Relaxed crystal structures

VMn2NiP2 (Pmc21), relaxed in r2SCAN:
{"group": "Pmc2_1", "cell": {"a": 3.563, "b": 6.868, "c": 5.994}, "sites": [["V", "2a", 0, 0.0779, 0], ["Mn", "2a", 0, 0.3097, 0.3953], ["Mn", "2b", 0.5, 0.4231, 0.0623], ["Ni", "2b", 0.5, 0.1801, 0.6742], ["P", "2a", 0, 0.3718, 0.7697], ["P", "2b", 0.5, 0.1224, 0.2967]]}

NbMn2NiP2 (Pmc21), relaxed in r2SCAN:
{"group": "Pmc2_1", "cell": {"a": 3.548, "b": 7.016, "c": 6.15}, "sites": [["Nb", "2a", 0, 0.0813, 0], ["Mn", "2a", 0, 0.3172, 0.3943], ["Mn", "2b", 0.5, 0.4198, 0.0585], ["Ni", "2b", 0.5, 0.1885, 0.6748], ["P", "2a", 0, 0.3777, 0.7652], ["P", "2b", 0.5, 0.125, 0.2989]]}

NbMn2NiAs2 (Pmc21), relaxed in r2SCAN:
{"group": "Pmc2_1", "cell": {"a": 3.766, "b": 7.277, "c": 6.359}, "sites": [["Nb", "2a", 0, 0.0739, 0], ["Mn", "2a", 0, 0.3107, 0.4003], ["Mn", "2b", 0.5, 0.4154, 0.0688], ["Ni", "2b", 0.5, 0.1891, 0.6755], ["As", "2a", 0, 0.3733, 0.7736], ["As", "2b", 0.5, 0.1198, 0.2957]]}

VMn2PdP2 (Pmc21), relaxed in r2SCAN:
{"group": "Pmc2_1", "cell": {"a": 3.711, "b": 7.212, "c": 6.148}, "sites": [["V", "2a", 0, 0.0799, 0], ["Mn", "2a", 0, 0.3093, 0.394], ["Mn", "2b", 0.5, 0.4242, 0.0663], ["Pd", "2b", 0.5, 0.1814, 0.6724], ["P", "2a", 0, 0.3826, 0.7822], ["P", "2b", 0.5, 0.1299, 0.2808]]}

VMn2NiAs2 (Pmc21), relaxed in r2SCAN:
{"group": "Pmc2_1", "cell": {"a": 3.754, "b": 7.276, "c": 6.26}, "sites": [["V", "2a", 0, 0.0684, 0], ["Mn", "2a", 0, 0.3071, 0.4052], ["Mn", "2b", 0.5, 0.429, 0.0824], ["Ni", "2b", 0.5, 0.1868, 0.6643], ["As", "2a", 0, 0.3685, 0.7931], ["As", "2b", 0.5, 0.1148, 0.2872]]}
